Relaxed structures from a DFT study of an O vacancy in a stack of orthorhombic Hf0.5Zr0.5O2 between W(001) electrodes

They can include metastable forms and reference structures, such as a clean host or a free molecule. Learned potentials proposed many of the starting structures, and made any amorphous part.

A periodic cell (Hf30O119W78Zr30), relaxed in r2SCAN:
257
Lattice="11.3919 0 0 0.3881 11.6729 0 0.2704 -0.4301 26.0584" pbc="T T T"
W 9.466 11.34 0.002
W 3.955 3.312 0.084
W 10.228 6.916 0.087
W 11.269 0.179 1.429
W 8.658 1.959 1.43
W 1.705 2.877 1.42
W 6.18 3.766 1.398
W 9.817 9.143 1.435
W 2.818 10.034 1.404
W 7.238 10.927 1.409
W 4.26 1.078 1.47
W 10.607 4.684 1.469
W 3.613 5.532 1.504
W 8.002 6.476 1.455
W 1.018 7.386 1.477
W 5.442 8.279 1.481
W 6.484 1.53 3.039
W 5.032 10.484 3.044
W 2.086 0.625 3.071
W 10.91 2.427 3.054
W 3.93 3.319 3.095
W 8.349 4.226 3.071
W 1.37 5.105 3.074
W 5.801 6.012 3.059
W 10.193 6.923 3.107
W 3.223 7.799 3.055
W 7.622 8.701 3.075
W 0.65 9.602 3.081
W 9.463 11.39 3.055
W 7.254 10.96 4.519
W 11.295 0.179 4.582
W 4.292 1.07 4.575
W 8.705 1.987 4.572
W 1.732 2.867 4.582
W 6.14 3.778 4.573
W 10.525 4.678 4.608
W 3.56 5.553 4.63
W 7.985 6.482 4.637
W 1.005 7.35 4.622
W 5.419 8.243 4.635
W 9.848 9.148 4.637
W 2.849 10.051 4.581
W 6.53 1.582 6.194
W 10.908 2.433 6.171
W 3.925 3.336 6.247
W 8.285 4.233 6.248
W 1.304 5.048 6.21
W 5.768 5.958 6.185
W 3.187 7.795 6.198
W 7.647 8.786 6.229
W 0.694 9.621 6.219
W 5.038 10.457 6.183
W 9.466 11.384 6.155
W 2.088 0.604 6.259
W 10.168 6.892 6.281
W 7.247 11.05 7.472
W 4.335 1.074 7.575
W 11.144 0.142 7.67
W 8.938 1.98 7.676
W 1.706 2.856 7.655
W 6.06 3.799 7.721
W 10.365 4.652 7.73
W 0.994 7.332 7.688
W 2.946 9.985 7.692
W 3.457 5.594 7.813
W 7.91 6.805 7.807
W 5.407 7.886 7.819
W 10.157 9.121 7.894
O 9.888 0.992 9.323
O 1.929 6.189 9.264
O 4.431 6.867 9.29
O 7.191 11.103 9.382
O 4.396 0.971 9.593
O 0.887 2.449 9.623
Hf 2.354 0.724 9.734
O 6.053 3.385 9.713
O 10.977 4.803 9.737
O 3.172 10.335 9.667
O 9.674 9.711 9.789
Hf 7.717 9.18 9.934
Hf 6.333 1.313 10.229
Hf 1.727 4.307 10.242
Hf 9.098 5.936 10.19
Hf 10.289 2.826 10.306
Hf 5.478 5.268 10.348
Hf 4.249 8.781 10.379
Hf 11.008 11.119 10.539
Hf 0.908 7.496 10.557
O 3.549 4.644 11.233
O 6.045 9.185 11.255
O 1.113 -0.088 11.384
O 2.606 2.106 11.442
O 7.89 2.202 11.413
O 7.357 5.859 11.449
O 10.486 6.905 11.399
O 9.364 4.309 11.538
O 11.775 9.253 11.451
O 2.64 8.12 11.572
O 4.92 6.915 11.678
O 7.424 11.429 11.654
O 10.394 1.335 11.817
O 8.309 8.368 11.838
O 0.449 3.544 11.899
O 1.389 5.904 11.865
O 5.214 1.368 12.072
O 3.932 10.379 12.103
O 5.725 4.137 12.228
O 9.928 10.677 12.285
Zr 0.953 1.659 12.691
Zr 4.096 2.938 12.663
Zr 7.656 3.941 12.715
Zr 6.575 7.585 12.73
Zr 2.066 9.958 12.742
Zr 8.477 0.664 12.781
Zr 10.995 5.201 12.835
Zr 3.289 6.295 12.771
Zr 10.094 8.708 12.78
Zr 5.748 11.023 12.765
O 5.939 9.253 13.946
O 1.049 -0.058 13.98
O 2.598 2.099 14.014
O 7.929 2.322 14.037
O 9.447 4.473 14.025
O 3.41 4.61 13.972
O 10.399 6.954 13.971
O 7.063 -0.213 14.148
O 4.998 6.766 14.129
O 0.53 9.116 14.058
O 2.532 7.325 14.419
O 11.528 2.642 14.452
O 7.04 4.998 14.514
O 7.743 7.587 14.478
O 4.607 0.238 14.592
O 9.733 0.595 14.602
O 5.222 2.915 14.61
O 0.781 5.253 14.562
O 9.485 9.552 14.645
O 3.177 9.886 14.619
Hf 2.717 0.214 15.334
Hf 6.272 1.363 15.348
Hf 9.668 2.582 15.292
Hf 1.86 3.639 15.3
Hf 5.146 4.902 15.305
Hf 8.736 6.014 15.297
Hf 0.656 7.294 15.315
Hf 4.255 8.329 15.344
Hf 7.565 9.609 15.324
Hf 11.165 10.689 15.307
O 9.363 4.27 16.531
O 10.285 6.756 16.49
O 5.794 9.073 16.537
O 2.45 1.903 16.562
O 7.828 2.118 16.569
O 3.356 4.41 16.552
O 7.3 11.256 16.624
O 1.298 11.396 16.584
O 4.884 6.58 16.663
O 11.799 8.914 16.69
O 10.294 1.665 17.032
O 0.686 3.642 17.015
O 5.168 1.352 17.115
O 5.811 3.997 17.091
O 7.619 6.033 17.072
O 1.346 6.319 17.053
O 3.102 8.338 17.076
O 8.22 8.66 17.09
O 10.028 10.674 17.064
O 3.72 10.977 17.132
Zr 10.992 5.184 17.743
Zr 8.573 0.563 17.793
Zr 7.691 3.992 17.848
Zr 0.777 1.6 17.873
Zr 4.088 2.898 17.899
Zr 3.191 6.324 17.911
Zr 6.509 7.55 17.89
Zr 10.058 8.692 17.903
Zr 2.022 9.855 17.941
Zr 5.601 11.015 17.887
O 10.431 6.947 18.997
O 2.544 2.217 19.126
O 9.503 4.488 19.06
O 3.586 4.672 19.126
O 5.942 9.347 19.117
O 7.074 -0.158 19.168
O 1.117 -0.046 19.188
O 7.984 2.32 19.174
O 5.074 6.891 19.306
O 9.822 0.587 19.415
O 0.866 5.234 19.51
O 0.572 9.148 19.45
O 11.495 2.651 19.554
O 7.047 5.005 19.593
O 7.842 7.685 19.576
O 3.335 9.836 19.624
O 4.66 0.32 19.654
O 5.293 2.896 19.699
O 2.634 7.297 19.68
O 9.52 9.707 19.677
Hf 8.842 6.076 20.312
Hf 0.674 7.144 20.276
Hf 7.579 9.667 20.285
Hf 9.642 2.576 20.411
Hf 1.758 3.634 20.422
Hf 5.181 5.009 20.413
Hf 2.82 0.043 20.495
Hf 6.449 1.388 20.47
Hf 11.141 10.866 20.533
Hf 4.309 8.357 20.653
O 10.346 6.797 21.515
O 9.446 4.353 21.565
O 10.417 1.053 21.686
O 2.545 1.815 21.673
O 3.291 4.41 21.673
O 6.185 8.924 21.724
O 1.484 11.184 21.733
O 7.675 11.153 21.716
O 8.001 2.175 21.812
O 4.821 6.509 21.918
O 5.834 3.844 22.031
O 7.618 6.146 21.994
O 1.252 6.271 21.994
O 0.521 3.382 22.082
O 4.104 10.714 22.096
O 5.279 1.14 22.152
O 3.029 8.227 22.273
O 10.177 10.284 22.363
Zr 4.192 2.773 22.576
Zr 0.773 1.326 22.794
Zr 7.714 4.243 22.78
Zr 11.005 5.252 22.899
Zr 2.988 6.229 23.041
Zr 6.008 10.901 23.02
Zr 8.938 0.344 23.169
Zr 6.38 7.349 23.356
Zr 2.862 9.82 23.657
O 8.05 8.363 23.927
O 7.049 0.524 24.033
O 1.421 4.993 24.047
Zr 10.18 8.877 23.99
O 0.937 9.151 24.01
O 1.972 0.254 24.097
O 10.619 1.448 24.14
O 9.239 4.15 24.128
O 6.563 5.377 24.126
O 5.17 9.296 24.11
O 10.484 6.739 24.181
O 3.816 3.388 24.336
W 6.57 0.799 25.893
W 1.761 4.983 25.929
W 5.196 10.143 25.941
W 2.404 0.146 26.035
W 10.943 1.873 26.032
W 8.854 3.89 26.041
W 6.022 5.771 25.954
W 3.634 7.113 25.973
W 7.867 8.242 25.994
W 0.905 9.218 26.022

A periodic cell (Hf30O119W78Zr30), relaxed in r2SCAN:
257
Lattice="11.3919 0 0 0.3881 11.6729 0 0.2704 -0.4301 26.0584" pbc="T T T"
W 9.472 11.385 0.006
W 10.859 2.373 0.072
W 3.945 3.28 0.088
W 8.294 4.207 0.073
W 10.178 6.862 0.05
W 11.249 0.157 1.445
W 8.67 1.972 1.416
W 10.546 4.661 1.448
W 9.802 9.128 1.425
W 2.793 10.004 1.431
W 7.233 10.932 1.423
W 4.225 1.077 1.525
W 1.7 2.869 1.465
W 6.128 3.764 1.454
W 3.581 5.519 1.51
W 7.968 6.473 1.468
W 0.981 7.366 1.465
W 5.427 8.285 1.497
W 2.066 0.607 3.093
W 6.473 1.523 3.054
W 10.888 2.42 3.09
W 3.901 3.312 3.127
W 8.328 4.215 3.103
W 1.33 5.095 3.07
W 5.774 6.015 3.081
W 10.163 6.91 3.099
W 3.195 7.78 3.062
W 7.606 8.699 3.085
W 0.63 9.584 3.088
W 5.016 10.477 3.056
W 9.448 11.379 3.066
W 7.238 10.952 4.529
W 11.274 0.166 4.596
W 4.272 1.06 4.601
W 8.687 1.977 4.583
W 1.711 2.859 4.605
W 6.116 3.771 4.596
W 10.503 4.671 4.615
W 3.536 5.55 4.641
W 7.962 6.474 4.647
W 0.978 7.34 4.623
W 5.397 8.238 4.646
W 9.829 9.14 4.638
W 2.826 10.036 4.595
W 6.513 1.574 6.208
W 10.888 2.427 6.194
W 1.282 5.041 6.214
W 5.747 5.952 6.199
W 3.164 7.784 6.206
W 7.631 8.777 6.234
W 0.674 9.609 6.226
W 5.018 10.446 6.192
W 9.449 11.374 6.169
W 2.07 0.594 6.275
W 3.905 3.332 6.268
W 8.266 4.224 6.268
W 10.15 6.882 6.284
W 7.225 11.035 7.476
W 4.325 1.073 7.589
W 11.133 0.134 7.678
W 8.913 1.964 7.688
W 1.69 2.851 7.669
W 6.046 3.795 7.734
W 10.354 4.648 7.736
W 0.977 7.318 7.694
W 2.928 9.973 7.703
W 3.441 5.588 7.822
W 7.896 6.8 7.818
W 5.393 7.883 7.827
W 10.138 9.113 7.897
O 9.873 0.983 9.331
O 1.923 6.169 9.269
O 4.418 6.861 9.293
O 7.156 11.085 9.383
O 4.395 0.965 9.601
O 0.869 2.438 9.633
Hf 2.35 0.722 9.738
O 6.047 3.383 9.725
O 10.966 4.789 9.743
O 3.16 10.327 9.672
O 9.671 9.711 9.79
Hf 7.719 9.176 9.939
Hf 6.341 1.312 10.224
Hf 9.101 5.938 10.196
Hf 10.269 2.821 10.316
Hf 1.726 4.285 10.263
Hf 5.487 5.272 10.35
Hf 4.255 8.782 10.384
Hf 11.013 11.115 10.537
Hf 0.918 7.486 10.557
O 3.56 4.644 11.229
O 6.054 9.184 11.259
O 1.12 -0.082 11.381
O 2.605 2.128 11.431
O 7.907 2.209 11.41
O 10.498 6.904 11.397
O 11.785 9.254 11.431
O 7.362 5.857 11.453
O 9.367 4.318 11.56
O 2.648 8.113 11.576
O 7.446 11.435 11.64
O 4.926 6.919 11.672
O 10.402 1.329 11.819
O 8.319 8.361 11.835
O 0.442 3.539 11.911
O 1.395 5.893 11.869
O 5.227 1.366 12.066
O 3.946 10.382 12.088
O 5.734 4.143 12.239
O 9.942 10.673 12.289
Zr 0.958 1.661 12.693
Zr 4.109 2.934 12.659
Zr 7.663 3.937 12.73
Zr 6.585 7.575 12.726
Zr 2.078 9.957 12.723
Zr 8.495 0.666 12.776
Zr 10.996 5.201 12.845
Zr 3.301 6.287 12.768
Zr 10.109 8.7 12.77
Zr 5.767 11.019 12.753
O 5.952 9.246 13.935
O 1.061 -0.066 13.963
O 2.612 2.092 14.002
O 7.941 2.315 14.045
O 3.419 4.6 13.965
O 10.408 6.949 13.965
O 0.55 9.101 14.033
O 7.083 -0.222 14.126
O 9.466 4.459 14.056
O 5.013 6.753 14.117
O 2.551 7.309 14.423
O 11.545 2.626 14.475
O 7.056 4.983 14.529
O 7.751 7.566 14.473
O 4.63 0.229 14.578
O 9.751 0.598 14.598
O 5.239 2.905 14.611
O 0.795 5.245 14.561
O 9.504 9.539 14.634
O 3.19 9.879 14.594
Hf 2.736 0.208 15.316
Hf 6.304 1.35 15.342
Hf 9.679 2.569 15.318
Hf 1.874 3.633 15.301
Hf 5.157 4.892 15.296
Hf 8.742 6.004 15.314
Hf 0.671 7.284 15.305
Hf 4.269 8.328 15.328
Hf 7.58 9.604 15.303
Hf 11.19 10.685 15.275
O 2.475 1.9 16.544
O 3.381 4.408 16.538
O 10.307 6.737 16.474
O 5.807 9.077 16.525
O 1.317 11.398 16.548
O 7.851 2.09 16.585
O 9.372 4.255 16.575
O 4.911 6.579 16.641
O 7.32 11.244 16.593
O 11.826 8.914 16.665
O 0.713 3.647 17.032
O 8.23 8.636 17.047
O 10.061 10.687 17.024
O 5.186 1.341 17.096
O 10.313 1.658 17.07
O 5.833 3.998 17.103
O 7.642 6.015 17.104
O 1.352 6.316 17.055
O 3.124 8.337 17.058
O 3.736 10.968 17.105
Zr 8.612 0.535 17.825
Zr 10.999 5.179 17.757
Zr 0.812 1.585 17.861
Zr 4.114 2.883 17.884
Zr 7.698 3.97 17.885
Zr 3.209 6.332 17.878
Zr 6.529 7.549 17.867
Zr 10.069 8.697 17.855
Zr 2.034 9.868 17.926
Zr 5.623 11.007 17.857
O 10.429 6.956 18.964
O 7.058 -0.163 19.094
O 1.179 -0.049 19.116
O 2.572 2.194 19.103
O 9.534 4.458 19.141
O 3.547 4.662 19.101
O 5.944 9.332 19.11
O 7.995 2.311 19.178
O 5.089 6.86 19.269
O 0.557 9.168 19.434
O 9.786 0.607 19.543
O 0.86 5.245 19.518
O 9.47 9.754 19.512
O 4.663 0.32 19.626
O 11.518 2.597 19.587
O 2.655 7.308 19.644
O 7.845 7.663 19.564
O 3.348 9.834 19.623
O 5.287 2.906 19.692
O 7.077 4.967 19.671
Hf 0.691 7.194 20.217
Hf 8.85 6.093 20.333
Hf 7.59 9.674 20.259
Hf 9.649 2.577 20.432
Hf 1.796 3.644 20.359
Hf 5.15 5.002 20.373
Hf 2.824 0.053 20.453
Hf 6.458 1.338 20.451
Hf 4.358 8.354 20.618
Hf 11.073 10.794 20.62
O 10.414 6.779 21.454
O 2.55 1.827 21.646
O 3.293 4.437 21.647
O 7.498 11.203 21.57
O 9.48 4.35 21.742
O 6.18 8.919 21.719
O 1.453 11.228 21.681
O 7.941 2.222 21.77
O 10.308 1.074 21.933
O 4.857 6.515 21.888
O 0.588 3.457 22.029
O 5.786 3.908 22.034
O 7.673 6.254 22.02
O 1.332 6.419 21.972
O 10.202 9.878 22.118
O 4.101 10.794 22.111
O 5.284 1.206 22.161
O 3.117 8.274 22.269
Zr 4.164 2.794 22.569
Zr 7.608 4.296 22.722
Zr 0.817 1.363 22.764
Zr 11.186 5.339 22.789
Zr 3.062 6.29 23.046
Zr 6.03 10.963 22.992
Zr 6.399 7.402 23.349
Zr 8.981 1.274 23.615
Zr 2.864 9.857 23.633
Zr 10.166 8.919 23.922
O 1.507 5.076 24.008
O 8.044 8.43 23.959
O 0.94 9.138 24.002
O 1.929 0.277 24.104
O 7.081 0.541 24.056
O 6.6 5.421 24.143
O 10.387 6.663 24.14
O 5.193 9.374 24.114
O 10.919 2.025 24.204
O 8.492 3.247 24.219
O 3.769 3.342 24.346
W 6.479 0.781 25.904
W 1.746 5.002 25.924
W 5.169 10.195 25.936
W 2.405 0.07 26.042
W 5.985 5.795 25.966
W 3.632 7.117 25.982
W 7.848 8.287 26.022
W 0.917 9.207 26.011

A periodic cell (Hf30O119W78Zr30), relaxed in r2SCAN:
257
Lattice="11.3919 0 0 0.3881 11.6729 0 0.2704 -0.4301 26.0584" pbc="T T T"
W 4.011 3.36 0.054
W 10.232 6.956 0.083
W 11.328 0.195 1.43
W 4.3 1.103 1.449
W 8.702 2.012 1.422
W 1.751 2.898 1.394
W 6.22 3.796 1.382
W 8.038 6.502 1.442
W 9.86 9.193 1.401
W 2.857 10.057 1.391
W 7.295 10.966 1.369
W 10.646 4.719 1.457
W 3.647 5.563 1.499
W 1.052 7.4 1.462
W 5.489 8.3 1.462
W 6.526 1.561 3.009
W 10.955 2.456 3.033
W 3.262 7.827 3.043
W 5.077 10.512 3.023
W 9.5 11.424 3.009
W 2.132 0.653 3.057
W 3.969 3.345 3.073
W 8.39 4.259 3.068
W 1.408 5.131 3.069
W 5.838 6.04 3.054
W 10.229 6.951 3.097
W 7.665 8.737 3.055
W 0.685 9.624 3.069
W 7.294 10.992 4.494
W 11.33 0.203 4.567
W 4.33 1.094 4.558
W 8.748 2.014 4.559
W 1.769 2.892 4.566
W 6.177 3.802 4.561
W 10.562 4.707 4.599
W 3.598 5.577 4.62
W 8.021 6.511 4.624
W 1.041 7.375 4.609
W 5.458 8.273 4.618
W 9.883 9.177 4.614
W 2.885 10.077 4.565
W 9.5 11.413 6.129
W 2.121 0.627 6.246
W 6.562 1.603 6.173
W 10.944 2.457 6.157
W 3.958 3.358 6.232
W 8.319 4.26 6.242
W 1.339 5.073 6.204
W 5.803 5.981 6.179
W 3.225 7.821 6.186
W 7.68 8.818 6.21
W 0.726 9.643 6.208
W 5.075 10.485 6.168
W 10.206 6.926 6.27
W 7.281 11.077 7.46
W 4.363 1.095 7.563
W 1.736 2.873 7.64
W 11.16 0.152 7.662
W 8.975 2.009 7.662
W 6.087 3.815 7.712
W 10.397 4.683 7.72
W 1.04 7.357 7.671
W 2.977 10.009 7.675
W 3.496 5.606 7.806
W 7.947 6.843 7.793
W 5.436 7.908 7.805
W 10.179 9.16 7.885
O 9.919 1.01 9.312
O 1.949 6.226 9.255
O 4.466 6.883 9.282
O 7.212 11.125 9.373
O 4.403 0.991 9.583
O 0.928 2.474 9.613
Hf 2.368 0.729 9.736
O 6.078 3.388 9.702
O 10.991 4.828 9.734
O 3.19 10.349 9.655
O 9.679 9.723 9.784
Hf 7.721 9.194 9.933
Hf 6.334 1.313 10.242
Hf 1.731 4.348 10.215
Hf 9.084 5.924 10.183
Hf 10.329 2.834 10.295
Hf 5.462 5.252 10.352
Hf 4.24 8.78 10.374
Hf 11.003 11.128 10.542
Hf 0.888 7.505 10.551
O 3.536 4.63 11.239
O 6.034 9.176 11.243
O 1.105 -0.097 11.38
O 7.867 2.189 11.434
O 7.348 5.85 11.441
O 10.464 6.904 11.389
O 2.614 2.052 11.471
O 9.366 4.291 11.528
O 11.761 9.25 11.459
O 2.627 8.124 11.56
O 4.904 6.904 11.681
O 7.416 11.409 11.66
O 10.389 1.342 11.81
O 8.296 8.376 11.839
O 0.469 3.546 11.89
O 1.376 5.915 11.853
O 5.211 1.357 12.072
O 3.921 10.367 12.103
O 5.716 4.117 12.22
O 9.925 10.682 12.286
Zr 0.945 1.651 12.697
Zr 4.085 2.924 12.675
Zr 7.65 3.931 12.713
Zr 6.562 7.583 12.726
Zr 2.055 9.952 12.747
Zr 8.463 0.655 12.794
Zr 10.984 5.192 12.83
Zr 3.273 6.291 12.775
Zr 10.079 8.705 12.784
Zr 5.734 11.018 12.77
O 5.93 9.248 13.943
O 1.039 -0.063 13.985
O 2.58 2.1 14.037
O 7.923 2.32 14.049
O 9.433 4.474 14.02
O 3.399 4.607 13.973
O 10.393 6.95 13.964
O 4.981 6.766 14.134
O 0.515 9.115 14.067
O 7.046 -0.212 14.159
O 11.505 2.637 14.448
O 2.51 7.322 14.413
O 7.018 4.991 14.505
O 7.731 7.578 14.47
O 4.586 0.232 14.592
O 9.722 0.585 14.609
O 5.208 2.905 14.604
O 0.769 5.245 14.554
O 9.465 9.548 14.645
O 3.162 9.881 14.62
Hf 2.698 0.208 15.346
Hf 9.654 2.567 15.306
Hf 1.835 3.634 15.308
Hf 5.129 4.892 15.306
Hf 8.712 6.004 15.295
Hf 0.637 7.287 15.318
Hf 4.232 8.322 15.349
Hf 7.546 9.6 15.332
Hf 11.148 10.678 15.318
Hf 6.25 1.357 15.362
O 9.333 4.258 16.528
O 10.262 6.743 16.486
O 5.772 9.057 16.535
O 2.428 1.892 16.59
O 7.81 2.094 16.58
O 3.33 4.4 16.552
O 7.273 11.242 16.637
O 1.275 11.39 16.598
O 4.86 6.566 16.669
O 11.776 8.902 16.699
O 0.649 3.621 17.013
O 1.322 6.3 17.049
O 5.134 1.342 17.117
O 10.269 1.648 17.058
O 5.787 3.974 17.078
O 7.587 6.016 17.065
O 3.075 8.327 17.075
O 8.195 8.639 17.089
O 10.002 10.662 17.068
O 3.694 10.955 17.131
Zr 10.964 5.169 17.741
Zr 8.542 0.539 17.815
Zr 7.66 3.974 17.847
Zr 0.755 1.593 17.895
Zr 4.048 2.893 17.911
Zr 3.167 6.309 17.915
Zr 6.476 7.53 17.894
Zr 10.031 8.676 17.908
Zr 5.566 11.008 17.897
Zr 2.002 9.84 17.955
O 10.413 6.925 19.002
O 9.474 4.468 19.055
O 3.594 4.677 19.117
O 5.917 9.335 19.11
O 7.028 -0.165 19.187
O 1.095 -0.056 19.206
O 2.504 2.237 19.173
O 7.945 2.304 19.177
O 5.051 6.89 19.327
O 9.781 0.563 19.456
O 0.844 5.193 19.498
O 0.539 9.132 19.468
O 4.595 0.316 19.649
O 11.453 2.626 19.59
O 7.018 4.989 19.589
O 7.819 7.657 19.575
O 3.297 9.827 19.636
O 5.274 2.889 19.673
O 2.6 7.288 19.673
O 9.478 9.694 19.654
Hf 8.818 6.047 20.315
Hf 0.654 7.099 20.283
Hf 7.544 9.627 20.278
Hf 9.596 2.546 20.413
Hf 5.157 4.992 20.427
Hf 6.374 1.386 20.46
Hf 1.686 3.605 20.497
Hf 11.13 10.832 20.541
Hf 2.767 0.036 20.551
Hf 4.26 8.349 20.674
O 10.333 6.757 21.525
O 9.398 4.318 21.556
O 3.286 4.351 21.666
O 6.153 8.877 21.719
O 7.619 11.097 21.726
O 10.365 1.072 21.752
O 2.472 1.782 21.763
O 7.959 2.105 21.812
O 1.421 11.173 21.759
O 1.251 6.129 21.945
O 4.798 6.471 21.945
O 5.813 3.776 22.03
O 7.589 6.114 21.991
O 5.186 1.1 22.128
O 4.067 10.617 22.079
O 0.46 3.324 22.172
O 2.961 8.161 22.273
O 10.125 10.223 22.321
Zr 4.146 2.753 22.638
Zr 7.681 4.217 22.792
Zr 0.683 1.277 22.936
Zr 10.976 5.208 22.915
Zr 8.812 0.284 23.04
Zr 5.949 10.882 23.02
Zr 2.969 6.177 23.068
Zr 6.366 7.338 23.359
Zr 2.862 9.728 23.695
O 8.044 8.361 23.911
O 6.972 0.577 23.973
Zr 10.188 8.834 23.989
O 0.914 9.135 24
O 2.015 0.152 24.077
O 9.265 4.088 24.091
O 1.391 5.005 24.069
O 6.588 5.371 24.138
O 5.165 9.262 24.121
O 10.482 6.731 24.169
O 10.468 0.806 24.322
O 3.834 3.584 24.344
W 6.595 0.828 25.852
W 1.786 4.958 25.939
W 5.238 10.157 25.943
W 9.851 11.116 25.944
W 2.438 0.169 26.01
W 11.016 1.855 26.011
W 8.91 3.884 26.028
W 6.048 5.766 25.969
W 3.661 7.153 25.967
W 7.931 8.301 25.988
W 0.938 9.195 26.024
